Relaxed structures from a DFT study of interstitial Cl at the Lomer edge dislocation in Si (Fd-3m)

They can include metastable forms and reference structures, such as a clean host or a free molecule. Learned potentials proposed many of the starting structures, and made any amorphous part.

The defect in the dipole's cell (ClSi560, charge -1), relaxed in r2SCAN:
561
Lattice="19.118 -19.3038 -1.9265 19.1181 19.3038 1.9234 0 0 15.3992" pbc="T T T"
Si 29.403 -4.664 -0.067
Si 19.205 -17.248 -0.002
Si 21.222 -15.866 -0.003
Si 17.391 -15.844 -0.002
Si 15.893 -11.687 -0.001
Si 19.633 -11.741 -0.002
Si 23.477 -11.733 -0.004
Si 12.127 -11.56 -0.001
Si 25.459 -10.37 -0.005
Si 10.195 -10.294 -0.001
Si 14.051 -10.297 -0.001
Si 17.784 -10.324 -0.002
Si 21.559 -10.348 -0.003
Si 8.285 -6.474 -0.001
Si 12.126 -6.472 -0.001
Si 15.836 -6.309 -0.002
Si 19.539 -6.195 -0.003
Si 23.399 -6.17 -0.006
Si 31.35 -6.1 -0.027
Si 27.367 -6.041 0.008
Si 10.205 -5.239 -0.001
Si 6.503 -5.024 -0.001
Si 13.909 -5.021 -0.001
Si 17.589 -4.815 -0.003
Si 21.403 -4.804 -0.003
Si 33.394 -4.761 -0.016
Si 25.296 -4.747 -0.025
Si 9.012 -1.245 -0.001
Si 11.393 -1.243 0
Si 5.425 -0.764 -0.001
Si 14.97 -0.761 -0.002
Si 1.559 -0.707 -0.003
Si 18.809 -0.697 -0.005
Si 35.929 -0.666 -0.009
Si 22.642 -0.642 -0.022
Si 31.99 -0.558 -0.01
Si 18.867 -18.59 1.925
Si 17.581 -14.488 1.923
Si 21.401 -14.495 1.922
Si 19.534 -13.109 1.922
Si 23.404 -13.135 1.922
Si 15.819 -13.005 1.922
Si 10.201 -9.013 1.924
Si 14.056 -9.012 1.924
Si 17.789 -8.986 1.923
Si 21.56 -8.956 1.921
Si 25.455 -8.939 1.921
Si 29.324 -8.941 1.922
Si 8.269 -7.748 1.925
Si 12.133 -7.747 1.924
Si 15.9 -7.623 1.924
Si 19.636 -7.563 1.922
Si 23.48 -7.568 1.921
Si 27.39 -7.496 1.922
Si 10.207 -3.993 1.924
Si 6.602 -3.725 1.924
Si 13.814 -3.718 1.924
Si 17.385 -3.46 1.922
Si 29.933 -3.475 1.921
Si 21.172 -3.436 1.921
Si 25.007 -3.41 1.92
Si 33.676 -3.402 1.923
Si 8.52 -2.479 1.924
Si 11.892 -2.476 1.925
Si 5.013 -2.097 1.925
Si 15.405 -2.09 1.923
Si 19.173 -2.03 1.924
Si 22.97 -1.973 1.922
Si 31.86 -1.958 1.921
Si 35.684 -2.024 1.922
Cl 28.629 -1.695 1.926
Si 26.332 -1.518 1.922
Si 7.948 1.897 1.924
Si 12.447 1.898 1.924
Si 3.947 2.023 1.924
Si 16.43 2.028 1.925
Si 20.267 2.062 1.924
Si 34.52 2.098 1.922
Si 24.018 2.16 1.923
Si 30.968 2.45 1.923
Si 27.586 2.499 1.921
Si 10.199 3.113 1.924
Si 6.052 3.344 1.923
Si 14.335 3.353 1.926
Si 18.265 3.451 1.926
Si 22.048 3.508 1.925
Si 25.661 3.738 1.923
Si 32.899 3.698 1.922
Si 29.297 3.989 1.922
Si 8.263 7.484 1.923
Si 12.132 7.481 1.923
Si 16.035 7.568 1.924
Si 19.866 7.574 1.924
Si 23.606 7.628 1.923
Si 27.379 7.746 1.923
Si 10.202 8.923 1.921
Si 14.062 8.927 1.921
Si 17.948 8.962 1.924
Si 21.718 8.988 1.923
Si 25.455 9.009 1.923
Si 23.695 12.991 1.922
Si 16.151 13.116 1.915
Si 19.998 13.104 1.921
Si 18.141 14.493 1.921
Si 21.946 14.487 1.923
Si 21.224 -15.865 3.848
Si 17.394 -15.844 3.848
Si 15.893 -11.688 3.847
Si 19.633 -11.741 3.847
Si 23.477 -11.733 3.847
Si 12.127 -11.561 3.849
Si 25.459 -10.37 3.848
Si 10.196 -10.294 3.849
Si 14.052 -10.297 3.848
Si 17.784 -10.325 3.847
Si 21.559 -10.348 3.846
Si 8.285 -6.473 3.85
Si 12.127 -6.472 3.849
Si 15.836 -6.31 3.849
Si 19.539 -6.195 3.846
Si 23.399 -6.17 3.848
Si 27.367 -6.04 3.834
Si 10.205 -5.238 3.85
Si 6.503 -5.024 3.85
Si 13.909 -5.021 3.849
Si 17.589 -4.815 3.847
Si 21.403 -4.804 3.847
Si 9.012 -1.245 3.849
Si 14.97 -0.761 3.849
Si 7.557 0.546 3.85
Si 34.114 0.763 3.848
Si 30.466 1.196 3.837
Si 28.064 1.255 3.841
Si 10.196 4.573 3.85
Si 6.177 4.741 3.849
Si 33.006 5.009 3.844
Si 29.305 5.236 3.847
Si 8.239 6.037 3.849
Si 27.383 6.47 3.848
Si 31.229 6.467 3.847
Si 14.077 10.349 3.85
Si 21.729 10.321 3.849
Si 25.462 10.293 3.849
Si 16.05 11.728 3.85
Si 19.886 11.742 3.849
Si 23.62 11.68 3.848
Si 12.157 11.79 3.85
Si 22.156 15.841 3.849
Si 18.374 15.855 3.849
Si 20.359 17.251 3.848
Si 19.207 -17.247 3.85
Si 31.351 -6.101 3.874
Si 33.394 -4.761 3.862
Si 25.296 -4.747 3.867
Si 29.404 -4.665 3.91
Si 11.393 -1.243 3.85
Si 5.425 -0.764 3.851
Si 1.559 -0.707 3.852
Si 18.808 -0.697 3.852
Si 35.929 -0.666 3.853
Si 22.642 -0.641 3.866
Si 31.99 -0.559 3.854
Si 12.845 0.549 3.85
Si 3.618 0.67 3.85
Si 16.769 0.678 3.85
Si 20.609 0.725 3.855
Si 24.363 0.884 3.898
Si 14.209 4.744 3.852
Si 18.09 4.815 3.851
Si 21.889 4.847 3.857
Si 25.589 5.033 3.852
Si 12.156 6.037 3.851
Si 16.1 6.17 3.851
Si 19.946 6.215 3.853
Si 23.661 6.319 3.85
Si 17.962 10.346 3.85
Si 26.421 -0.377 3.964
Si 18.857 -18.593 5.774
Si 17.582 -14.488 5.773
Si 21.401 -14.495 5.773
Si 19.535 -13.108 5.772
Si 23.404 -13.135 5.772
Si 15.82 -13.004 5.771
Si 10.202 -9.013 5.774
Si 14.056 -9.013 5.774
Si 17.788 -8.987 5.773
Si 21.558 -8.958 5.771
Si 25.457 -8.933 5.77
Si 29.319 -8.933 5.773
Si 8.27 -7.748 5.775
Si 12.133 -7.748 5.774
Si 15.899 -7.624 5.774
Si 19.634 -7.564 5.772
Si 23.476 -7.569 5.774
Si 27.387 -7.479 5.772
Si 10.204 -3.992 5.774
Si 6.593 -3.722 5.775
Si 13.816 -3.718 5.775
Si 17.396 -3.459 5.772
Si 21.203 -3.439 5.773
Si 25.131 -3.343 5.777
Si 33.484 -3.348 5.777
Si 29.32 -3.095 5.756
Si 8.514 -2.478 5.774
Si 11.892 -2.477 5.775
Si 4.997 -2.098 5.775
Si 15.41 -2.091 5.773
Si 19.194 -2.038 5.773
Si 23.029 -2.005 5.775
Si 35.586 -2.021 5.774
Si 26.999 -1.875 5.757
Si 31.586 -1.904 5.775
Si 7.949 1.897 5.775
Si 12.449 1.898 5.776
Si 3.948 2.023 5.775
Si 16.433 2.026 5.777
Si 20.271 2.062 5.782
Si 34.524 2.098 5.773
Si 24.018 2.168 5.828
Si 30.983 2.448 5.757
Si 27.599 2.487 5.775
Si 10.2 3.113 5.776
Si 6.053 3.344 5.774
Si 14.338 3.351 5.777
Si 18.266 3.45 5.778
Si 22.049 3.509 5.795
Si 25.674 3.732 5.778
Si 32.906 3.702 5.765
Si 29.306 3.983 5.768
Si 8.263 7.484 5.774
Si 12.132 7.482 5.776
Si 16.035 7.568 5.778
Si 19.866 7.575 5.779
Si 23.607 7.629 5.776
Si 27.38 7.746 5.774
Si 10.202 8.923 5.777
Si 14.063 8.926 5.779
Si 17.947 8.963 5.778
Si 21.718 8.988 5.776
Si 25.456 9.009 5.774
Si 23.695 12.991 5.774
Si 16.15 13.117 5.785
Si 19.998 13.104 5.777
Si 18.141 14.494 5.777
Si 21.947 14.487 5.774
Si 19.204 -17.248 7.698
Si 21.222 -15.866 7.697
Si 17.392 -15.845 7.697
Si 15.892 -11.691 7.698
Si 19.633 -11.741 7.697
Si 23.478 -11.731 7.696
Si 12.129 -11.563 7.699
Si 25.459 -10.365 7.697
Si 10.199 -10.294 7.699
Si 14.052 -10.298 7.698
Si 17.783 -10.326 7.698
Si 21.558 -10.348 7.696
Si 8.282 -6.472 7.699
Si 12.124 -6.472 7.699
Si 15.834 -6.31 7.699
Si 19.535 -6.197 7.697
Si 23.395 -6.166 7.696
Si 27.347 -6.027 7.693
Si 31.276 -6.03 7.696
Si 10.202 -5.238 7.699
Si 6.498 -5.024 7.699
Si 13.907 -5.021 7.699
Si 17.588 -4.816 7.697
Si 21.399 -4.809 7.697
Si 25.287 -4.743 7.697
Si 33.342 -4.743 7.7
Si 29.31 -4.565 7.689
Si 9.012 -1.245 7.699
Si 11.394 -1.243 7.7
Si 5.421 -0.765 7.7
Si 14.978 -0.761 7.698
Si 1.549 -0.708 7.7
Si 18.832 -0.701 7.699
Si 22.691 -0.658 7.701
Si 35.911 -0.666 7.699
Si 26.628 -0.532 7.698
Si 31.961 -0.547 7.699
Si 7.555 0.545 7.699
Si 12.849 0.548 7.7
Si 3.613 0.669 7.699
Si 16.783 0.674 7.7
Si 20.643 0.715 7.7
Si 24.495 0.777 7.703
Si 34.099 0.763 7.697
Si 28.104 1.242 7.693
Si 30.489 1.233 7.695
Si 10.196 4.573 7.7
Si 6.178 4.742 7.699
Si 14.21 4.744 7.702
Si 18.092 4.815 7.704
Si 21.891 4.848 7.716
Si 25.598 5.031 7.703
Si 33.008 5.009 7.692
Si 29.31 5.23 7.695
Si 8.239 6.038 7.7
Si 12.157 6.037 7.702
Si 16.101 6.17 7.704
Si 19.947 6.216 7.707
Si 23.667 6.316 7.701
Si 27.39 6.469 7.698
Si 31.231 6.466 7.696
Si 14.077 10.346 7.712
Si 17.962 10.347 7.705
Si 21.729 10.322 7.701
Si 25.464 10.293 7.699
Si 16.049 11.725 7.709
Si 19.886 11.741 7.702
Si 23.62 11.68 7.7
Si 12.161 11.785 7.726
Si 22.13 15.844 7.699
Si 18.308 15.867 7.701
Si 20.322 17.252 7.699
Si 18.857 -18.593 9.622
Si 17.582 -14.488 9.622
Si 21.402 -14.494 9.621
Si 19.535 -13.109 9.622
Si 23.405 -13.134 9.621
Si 15.82 -13.004 9.626
Si 10.2 -9.013 9.624
Si 14.055 -9.013 9.623
Si 17.786 -8.988 9.623
Si 21.557 -8.957 9.621
Si 25.455 -8.93 9.621
Si 29.311 -8.925 9.622
Si 8.268 -7.748 9.624
Si 12.132 -7.747 9.624
Si 15.899 -7.624 9.623
Si 19.632 -7.565 9.621
Si 23.474 -7.567 9.621
Si 27.381 -7.475 9.621
Si 10.203 -3.992 9.624
Si 6.592 -3.722 9.624
Si 13.817 -3.718 9.624
Si 17.399 -3.459 9.622
Si 21.212 -3.439 9.621
Si 25.148 -3.346 9.62
Si 33.467 -3.342 9.623
Si 29.304 -3.105 9.621
Si 8.514 -2.478 9.624
Si 11.892 -2.477 9.625
Si 4.995 -2.098 9.624
Si 15.413 -2.092 9.623
Si 19.201 -2.041 9.623
Si 23.046 -2.013 9.622
Si 35.575 -2.021 9.622
Si 27.034 -1.888 9.622
Si 31.567 -1.9 9.622
Si 7.948 1.896 9.624
Si 12.451 1.897 9.624
Si 3.946 2.023 9.624
Si 16.441 2.024 9.625
Si 20.286 2.054 9.623
Si 24.074 2.107 9.624
Si 34.521 2.097 9.621
Si 27.609 2.476 9.621
Si 30.991 2.467 9.622
Si 10.2 3.112 9.624
Si 6.052 3.343 9.623
Si 14.342 3.349 9.626
Si 18.278 3.444 9.625
Si 22.086 3.474 9.625
Si 25.684 3.72 9.622
Si 32.915 3.712 9.622
Si 29.304 3.985 9.622
Si 8.262 7.487 9.624
Si 12.129 7.485 9.626
Si 16.034 7.568 9.63
Si 19.862 7.581 9.626
Si 23.61 7.629 9.624
Si 27.386 7.745 9.623
Si 10.198 8.928 9.626
Si 14.062 8.925 9.634
Si 17.945 8.965 9.629
Si 21.719 8.988 9.625
Si 25.46 9.008 9.623
Si 23.688 12.994 9.623
Si 16.116 13.137 9.626
Si 19.983 13.111 9.625
Si 18.118 14.497 9.625
Si 21.935 14.488 9.624
Si 19.207 -17.247 11.545
Si 21.224 -15.865 11.545
Si 17.394 -15.844 11.546
Si 19.632 -11.742 11.547
Si 23.477 -11.731 11.546
Si 12.127 -11.561 11.548
Si 25.459 -10.366 11.545
Si 10.196 -10.295 11.549
Si 14.051 -10.298 11.548
Si 17.784 -10.325 11.549
Si 21.557 -10.348 11.546
Si 8.282 -6.473 11.549
Si 12.124 -6.471 11.549
Si 15.834 -6.31 11.548
Si 19.535 -6.197 11.546
Si 23.395 -6.166 11.544
Si 27.347 -6.027 11.548
Si 31.276 -6.031 11.548
Si 10.202 -5.238 11.549
Si 6.498 -5.024 11.548
Si 13.907 -5.021 11.549
Si 17.588 -4.816 11.547
Si 21.4 -4.809 11.546
Si 25.287 -4.743 11.544
Si 33.342 -4.743 11.545
Si 9.012 -1.245 11.548
Si 11.394 -1.243 11.549
Si 5.42 -0.765 11.549
Si 14.979 -0.761 11.547
Si 1.549 -0.708 11.548
Si 18.833 -0.702 11.547
Si 22.692 -0.658 11.542
Si 35.911 -0.666 11.545
Si 26.629 -0.532 11.546
Si 31.961 -0.546 11.544
Si 7.555 0.545 11.548
Si 12.85 0.547 11.549
Si 3.613 0.669 11.548
Si 16.784 0.673 11.55
Si 20.643 0.714 11.547
Si 24.495 0.777 11.545
Si 34.099 0.763 11.546
Si 28.104 1.242 11.549
Si 30.489 1.233 11.549
Si 10.195 4.573 11.549
Si 6.178 4.742 11.548
Si 14.209 4.743 11.55
Si 18.094 4.811 11.548
Si 21.891 4.847 11.533
Si 25.599 5.03 11.542
Si 29.311 5.229 11.549
Si 8.239 6.038 11.548
Si 12.155 6.036 11.549
Si 16.104 6.164 11.55
Si 19.949 6.213 11.543
Si 23.668 6.314 11.545
Si 27.391 6.469 11.547
Si 31.231 6.465 11.547
Si 21.724 10.324 11.548
Si 25.462 10.294 11.547
Si 14.055 10.37 11.549
Si 16.035 11.736 11.55
Si 19.879 11.744 11.549
Si 23.617 11.681 11.547
Si 12.129 11.824 11.549
Si 22.126 15.844 11.548
Si 18.298 15.868 11.549
Si 20.316 17.251 11.548
Si 15.892 -11.689 11.55
Si 29.31 -4.566 11.553
Si 33.009 5.009 11.552
Si 17.951 10.354 11.55
Si 24.017 2.167 13.419
Si 18.867 -18.591 13.47
Si 17.581 -14.488 13.472
Si 21.401 -14.495 13.471
Si 19.534 -13.109 13.472
Si 23.403 -13.135 13.47
Si 15.819 -13.005 13.475
Si 10.2 -9.013 13.473
Si 14.056 -9.012 13.473
Si 17.789 -8.986 13.473
Si 21.558 -8.958 13.47
Si 25.457 -8.933 13.472
Si 29.319 -8.934 13.471
Si 8.268 -7.749 13.473
Si 12.132 -7.748 13.473
Si 15.899 -7.623 13.473
Si 19.635 -7.563 13.471
Si 23.477 -7.569 13.468
Si 27.387 -7.48 13.47
Si 10.204 -3.992 13.474
Si 6.593 -3.723 13.473
Si 13.816 -3.718 13.473
Si 17.396 -3.459 13.471
Si 21.204 -3.439 13.469
Si 25.131 -3.343 13.463
Si 33.484 -3.348 13.468
Si 29.32 -3.095 13.486
Si 8.514 -2.478 13.473
Si 11.892 -2.477 13.474
Si 4.997 -2.098 13.474
Si 15.411 -2.091 13.473
Si 19.195 -2.038 13.474
Si 23.03 -2.005 13.469
Si 35.586 -2.021 13.469
Si 27 -1.875 13.487
Si 31.586 -1.904 13.469
Si 7.948 1.897 13.473
Si 12.448 1.897 13.473
Si 3.948 2.024 13.472
Si 16.433 2.026 13.472
Si 20.272 2.06 13.466
Si 34.524 2.098 13.469
Si 30.983 2.448 13.488
Si 27.599 2.486 13.467
Si 10.2 3.113 13.473
Si 6.053 3.344 13.472
Si 14.337 3.35 13.474
Si 18.268 3.448 13.474
Si 22.049 3.509 13.454
Si 25.674 3.731 13.467
Si 32.906 3.702 13.479
Si 29.306 3.982 13.476
Si 8.262 7.486 13.472
Si 12.129 7.484 13.472
Si 16.035 7.567 13.47
Si 19.866 7.574 13.469
Si 23.607 7.628 13.469
Si 27.381 7.745 13.471
Si 10.199 8.928 13.47
Si 14.062 8.925 13.464
Si 17.948 8.961 13.469
Si 21.718 8.987 13.47
Si 25.456 9.009 13.471
Si 23.688 12.994 13.472
Si 16.117 13.136 13.473
Si 19.983 13.11 13.473
Si 18.118 14.497 13.472
Si 21.936 14.487 13.473
Si 26.42 -0.377 15.279
Si 24.362 0.883 15.349
Si 7.557 0.546 15.398
Si 12.845 0.549 15.398
Si 3.618 0.67 15.397
Si 16.769 0.677 15.399
Si 20.61 0.724 15.394
Si 34.114 0.764 15.395
Si 30.466 1.196 15.408
Si 28.064 1.254 15.401
Si 10.196 4.573 15.398
Si 6.177 4.742 15.397
Si 14.208 4.744 15.399
Si 18.091 4.815 15.398
Si 21.888 4.847 15.392
Si 25.589 5.033 15.393
Si 33.006 5.009 15.4
Si 29.305 5.236 15.397
Si 8.239 6.037 15.397
Si 12.156 6.037 15.397
Si 16.1 6.17 15.398
Si 19.946 6.215 15.396
Si 23.661 6.319 15.395
Si 27.383 6.47 15.397
Si 31.229 6.467 15.397
Si 14.077 10.347 15.387
Si 17.963 10.344 15.394
Si 21.729 10.32 15.396
Si 25.463 10.292 15.396
Si 16.051 11.723 15.389
Si 19.887 11.74 15.395
Si 23.62 11.68 15.396
Si 12.161 11.786 15.373
Si 22.13 15.844 15.397
Si 18.308 15.866 15.397
Si 20.322 17.252 15.396
